Relaxed structures from a DFT study of these cases:
- interstitial O in W (Im-3m)
- off-center O on W's site in W (Im-3m)

They can include metastable forms and reference structures, such as a clean host or a free molecule. Learned potentials proposed many of the starting structures, and made any amorphous part.

A periodic cell (1 O and 216 W atoms), relaxed in r2SCAN:
217
Lattice="-9.507 9.507 9.507 9.507 -9.507 9.507 9.507 9.507 -9.507" pbc="T T T"
W 6.333 6.331 -6.331
W 9.506 6.333 -6.335
W 12.677 6.333 -6.335
W 9.499 9.501 -6.331
W 6.334 12.678 -6.334
W 4.76 4.76 -4.759
W 7.925 4.752 -4.752
W 11.091 4.753 -4.753
W 14.258 4.752 -4.752
W 4.751 7.924 -4.751
W 4.752 11.092 -4.751
W 7.919 7.92 -4.749
W 7.919 11.09 -4.747
W 6.342 3.171 -3.173
W 9.508 3.169 -3.169
W 12.675 3.169 -3.169
W 15.841 3.171 -3.173
W 3.171 6.344 -3.173
W 6.339 6.34 -3.167
W 9.507 6.337 -3.168
W 3.168 9.509 -3.169
W 6.336 9.507 -3.167
W 9.506 9.506 -3.165
W 3.169 12.674 -3.169
W 6.336 12.675 -3.166
W 4.76 1.591 -1.592
W 7.927 1.586 -1.586
W 11.091 1.586 -1.585
W 14.256 1.586 -1.586
W 4.757 4.758 -1.585
W 7.924 4.754 -1.584
W 11.091 4.754 -1.585
W 1.584 7.926 -1.586
W 4.754 7.924 -1.584
W 7.922 7.922 -1.584
W 1.584 11.09 -1.584
W 4.753 11.09 -1.584
W 7.922 11.09 -1.583
W 1.584 14.251 -1.582
W 4.757 14.254 -1.586
W 6.374 -0.001 0
W 9.514 0.002 0
W 12.669 0.002 0
W 15.809 -0.001 0
O 1.584 0.792 0
W 3.193 3.222 0
W 6.347 3.171 0
W 9.509 3.169 0
W 12.674 3.169 0
W 15.836 3.171 0
W 0.002 6.348 0
W 3.167 6.348 0
W 6.338 6.339 0
W 9.506 6.337 0
W 0 9.509 0
W 3.169 9.509 0
W 6.338 9.506 0
W 9.506 9.505 0
W -0.001 12.673 0
W 3.17 12.673 0
W 3.174 15.832 0
W 7.928 -1.586 1.587
W 11.091 -1.583 1.585
W 14.255 -1.586 1.587
W -1.592 1.591 1.592
W 4.76 1.591 1.592
W 7.927 1.586 1.586
W 11.091 1.586 1.585
W 14.256 1.586 1.586
W 1.584 4.766 1.589
W 4.757 4.758 1.585
W 7.924 4.754 1.584
W 11.091 4.754 1.585
W -1.585 7.924 1.584
W 1.584 7.926 1.586
W 4.754 7.924 1.584
W 7.922 7.922 1.584
W -1.584 11.09 1.584
W 1.584 11.09 1.584
W 4.753 11.09 1.584
W 7.922 11.09 1.583
W -1.588 14.254 1.586
W 1.584 14.251 1.582
W 4.757 14.254 1.586
W 1.584 17.377 1.608
W 1.584 1.645 1.76
W 6.343 -3.176 3.176
W 9.508 -3.167 3.166
W 12.675 -3.167 3.166
W 3.177 -0.006 3.176
W 6.344 0.001 3.173
W 9.508 0.001 3.17
W 12.675 0.001 3.17
W 15.839 0.001 3.173
W -0.013 3.192 3.2
W 3.182 3.192 3.2
W 6.342 3.171 3.173
W 9.508 3.169 3.169
W 12.675 3.169 3.169
W -0.002 6.344 3.173
W 3.171 6.344 3.173
W 6.339 6.34 3.167
W 9.507 6.337 3.168
W -3.167 9.507 3.167
W 0.001 9.509 3.169
W 3.168 9.509 3.169
W 6.336 9.507 3.167
W 9.506 9.506 3.165
W -3.167 12.675 3.166
W 0 12.674 3.169
W 3.169 12.674 3.169
W 6.336 12.675 3.166
W 7.916 -4.747 4.748
W -4.75 7.92 4.749
W 7.919 7.92 4.749
W 7.919 11.09 4.747
W 1.584 -1.586 4.763
W 4.757 -1.587 4.758
W 7.925 -1.583 4.756
W 11.091 -1.582 4.752
W 1.584 1.586 4.79
W 4.757 1.583 4.76
W 7.924 1.585 4.756
W 11.091 1.586 4.754
W -1.591 4.76 4.759
W 1.584 4.762 4.765
W 4.76 4.76 4.759
W 7.925 4.752 4.752
W 11.091 4.753 4.753
W 14.258 4.752 4.752
W -1.582 7.924 4.751
W 1.584 7.925 4.754
W 4.751 7.924 4.751
W -1.583 11.092 4.751
W 1.584 11.093 4.753
W 4.752 11.092 4.751
W 3.169 -3.17 6.339
W 6.337 -3.167 6.34
W 9.505 -3.163 6.334
W 3.17 -0.001 6.342
W 6.34 0 6.34
W 9.508 0.002 6.338
W -0.002 3.171 6.344
W 3.171 3.171 6.344
W 6.34 3.168 6.341
W 9.507 3.167 6.338
W -3.164 6.331 6.331
W 0.001 6.34 6.341
W 3.168 6.34 6.341
W 6.333 6.331 6.331
W 9.506 6.333 6.335
W 12.677 6.333 6.335
W -6.33 9.501 6.331
W -3.163 9.508 6.334
W 0.001 9.508 6.337
W 3.168 9.508 6.337
W 6.332 9.508 6.334
W 9.499 9.501 6.331
W 7.915 -7.916 7.915
W 4.752 -4.752 7.922
W 7.919 -4.749 7.922
W 11.091 -4.741 7.918
W 1.584 -1.585 7.925
W 4.754 -1.585 7.923
W 7.922 -1.583 7.923
W 1.584 1.582 7.93
W 4.754 1.583 7.924
W 7.923 1.583 7.923
W 7.919 4.747 7.921
W -1.582 4.751 7.924
W 1.584 4.753 7.925
W 4.751 4.751 7.924
W -4.722 7.9 7.91
W -1.579 7.92 7.92
W 1.584 7.924 7.922
W 4.748 7.92 7.92
W 7.891 7.9 7.91
W 11.091 7.87 7.899
W 9.483 -6.285 9.507
W 3.17 -3.17 9.507
W 6.338 -3.168 9.507
W 3.17 -0.002 9.507
W 6.338 -0.001 9.507
W -3.168 3.167 9.507
W 0 3.168 9.507
W 3.169 3.168 9.507
W 6.337 3.167 9.507
W -3.157 6.329 9.507
W 0.002 6.338 9.507
W 3.167 6.338 9.507
W 6.326 6.329 9.507
W 9.502 6.325 9.507
W -6.162 9.447 9.507
W 9.331 9.447 9.507
W 4.752 -4.752 11.091
W 7.919 -4.749 11.092
W 1.584 -1.585 11.089
W 4.754 -1.585 11.091
W 1.584 1.582 11.084
W 4.754 1.583 11.09
W -1.582 4.751 11.09
W 1.584 4.753 11.089
W 4.751 4.751 11.09
W -4.722 7.9 11.104
W 7.891 7.9 11.104
W 3.169 -3.17 12.675
W 6.337 -3.167 12.673
W 3.17 -0.001 12.672
W -0.002 3.171 12.67
W 3.171 3.171 12.67
W 1.584 1.586 14.224
W 1.584 4.762 14.249
W 1.584 -1.586 14.251
W 4.757 1.583 14.254
W -0.013 3.192 15.813
W 3.182 3.192 15.813
W 1.584 1.645 17.254

A periodic cell (1 O and 215 W atoms), relaxed in r2SCAN:
216
Lattice="-9.507 9.507 9.507 9.507 -9.507 9.507 9.507 9.507 -9.507" pbc="T T T"
W 7.956 11.038 -7.956
W 6.344 6.346 -6.344
W 6.35 9.509 -6.35
W 9.507 9.473 -6.333
W 4.751 4.751 -4.751
W 7.923 4.755 -4.755
W 11.091 4.755 -4.755
W 4.756 7.92 -4.756
W 4.759 11.088 -4.759
W 7.921 7.919 -4.748
W 11.093 7.919 -4.748
W 3.157 3.16 -3.157
W 6.332 3.167 -3.167
W 9.507 3.168 -3.169
W 12.682 3.167 -3.167
W 3.172 6.341 -3.172
W 6.336 6.334 -3.171
W 9.507 6.334 -3.168
W 12.678 6.334 -3.171
W 3.172 9.512 -3.172
W 6.339 9.505 -3.173
W 9.507 9.505 -3.174
W 3.172 12.682 -3.172
W 4.744 1.584 -1.583
W 7.919 1.583 -1.584
W 11.095 1.583 -1.584
W 14.27 1.584 -1.583
W 1.589 4.765 -1.589
W 4.75 4.751 -1.583
W 7.92 4.751 -1.584
W 11.094 4.751 -1.584
W 1.587 7.929 -1.587
W 4.755 7.925 -1.586
W 7.923 7.921 -1.584
W 11.091 7.921 -1.584
W 1.586 11.094 -1.586
W 4.756 11.094 -1.587
W 1.584 14.256 -1.584
W 1.577 17.433 -1.577
W 9.507 -0.002 0
O 0 1.282 0
W 3.158 3.159 0
W 6.332 3.166 0
W 9.507 3.167 0
W 12.682 3.166 0
W 0 3.329 0
W 3.171 6.343 0
W 6.337 6.337 0
W 9.507 6.336 0
W 0 6.38 0
W 0 9.523 0
W 3.171 9.51 0
W 6.339 9.507 0
W 0 12.687 0
W 3.17 12.676 0
W 3.165 15.843 0
W 0 15.877 0
W 1.551 1.531 1.551
W 4.744 1.584 1.583
W 7.919 1.583 1.584
W 11.095 1.583 1.584
W 14.27 1.584 1.583
W -1.589 4.765 1.589
W 1.589 4.765 1.589
W 4.75 4.751 1.583
W 7.92 4.751 1.584
W 11.094 4.751 1.584
W -1.587 7.929 1.587
W 1.587 7.929 1.587
W 4.755 7.925 1.586
W 7.923 7.921 1.584
W 11.091 7.921 1.584
W -1.586 11.094 1.586
W 1.586 11.094 1.586
W 4.756 11.094 1.587
W -1.584 14.256 1.584
W 1.584 14.256 1.584
W -1.577 17.433 1.577
W 1.577 17.433 1.577
W 3.163 -3.161 3.163
W 9.507 -3.17 3.17
W 3.157 0.002 3.157
W 6.334 -0.002 3.168
W 9.507 0 3.168
W 12.68 -0.002 3.168
W -3.157 3.16 3.157
W 0 3.159 3.158
W 3.157 3.16 3.157
W 6.332 3.167 3.167
W 9.507 3.168 3.169
W 12.682 3.167 3.167
W -3.172 6.341 3.172
W 0 6.343 3.171
W 3.172 6.341 3.172
W 6.336 6.334 3.171
W 9.507 6.334 3.168
W 12.678 6.334 3.171
W -3.172 9.512 3.172
W 0 9.51 3.171
W 3.172 9.512 3.172
W 6.339 9.505 3.173
W 9.507 9.505 3.174
W -3.172 12.682 3.172
W 0 12.676 3.17
W 3.172 12.682 3.172
W 0 15.843 3.165
W -1.583 1.584 4.744
W 1.583 1.584 4.744
W 4.748 1.581 4.748
W -1.583 4.751 4.75
W 1.583 4.751 4.75
W 7.921 7.919 4.748
W 11.093 7.919 4.748
W 4.756 -4.756 4.756
W 7.924 -4.756 4.757
W 11.09 -4.756 4.757
W 4.751 -1.587 4.751
W 7.921 -1.582 4.752
W 11.093 -1.582 4.752
W 7.92 1.587 4.751
W 11.094 1.587 4.751
W -4.751 4.751 4.751
W 4.751 4.751 4.751
W 7.923 4.755 4.755
W 11.091 4.755 4.755
W -4.756 7.92 4.756
W -1.586 7.925 4.755
W 1.586 7.925 4.755
W 4.756 7.92 4.756
W -4.759 11.088 4.759
W -1.587 11.094 4.756
W 1.587 11.094 4.756
W 4.759 11.088 4.759
W 9.507 -6.348 6.349
W 6.335 -3.166 6.335
W 9.507 -3.164 6.336
W 3.168 -0.002 6.334
W 6.335 0.005 6.335
W 9.507 0.003 6.336
W -3.167 3.167 6.332
W 0 3.166 6.332
W 3.167 3.167 6.332
W 6.335 3.175 6.335
W 9.507 3.169 6.337
W -6.344 6.346 6.344
W -3.171 6.334 6.336
W 0 6.337 6.337
W 3.171 6.334 6.336
W 6.344 6.346 6.344
W 9.507 6.336 6.342
W -6.35 9.509 6.35
W -3.173 9.505 6.339
W 0 9.507 6.339
W 3.173 9.505 6.339
W 6.35 9.509 6.35
W 9.507 9.473 6.333
W 6.35 -6.347 6.35
W 4.757 -4.756 7.924
W 7.918 -4.742 7.918
W 4.752 -1.582 7.921
W 7.92 -1.578 7.92
W -1.584 1.583 7.919
W 1.584 1.583 7.919
W 4.751 1.587 7.92
W 7.921 1.587 7.921
W 7.923 4.749 7.923
W -4.755 4.755 7.923
W -1.584 4.751 7.92
W 1.584 4.751 7.92
W 4.755 4.755 7.923
W -4.748 7.919 7.921
W -1.584 7.921 7.923
W 1.584 7.921 7.923
W 4.748 7.919 7.921
W 7.93 7.926 7.93
W -7.956 11.038 7.956
W 7.956 11.038 7.956
W 6.349 -6.348 9.507
W 3.17 -3.17 9.507
W 6.336 -3.164 9.507
W 0 -0.002 9.507
W 3.168 0 9.507
W 6.336 0.003 9.507
W -3.169 3.168 9.507
W 0 3.167 9.507
W 3.169 3.168 9.507
W 6.337 3.169 9.507
W -3.168 6.334 9.507
W 0 6.336 9.507
W 3.168 6.334 9.507
W 6.342 6.336 9.507
W -6.333 9.473 9.507
W -3.174 9.505 9.507
W 3.174 9.505 9.507
W 6.333 9.473 9.507
W 4.757 -4.756 11.09
W 4.752 -1.582 11.093
W -1.584 1.583 11.095
W 1.584 1.583 11.095
W 4.751 1.587 11.094
W -4.755 4.755 11.091
W -1.584 4.751 11.094
W 1.584 4.751 11.094
W 4.755 4.755 11.091
W -4.748 7.919 11.093
W -1.584 7.921 11.091
W 1.584 7.921 11.091
W 4.748 7.919 11.093
W 3.168 -0.002 12.68
W -3.167 3.167 12.682
W 0 3.166 12.682
W 3.167 3.167 12.682
W -3.171 6.334 12.678
W 3.171 6.334 12.678
W -1.583 1.584 14.27
W 1.583 1.584 14.27
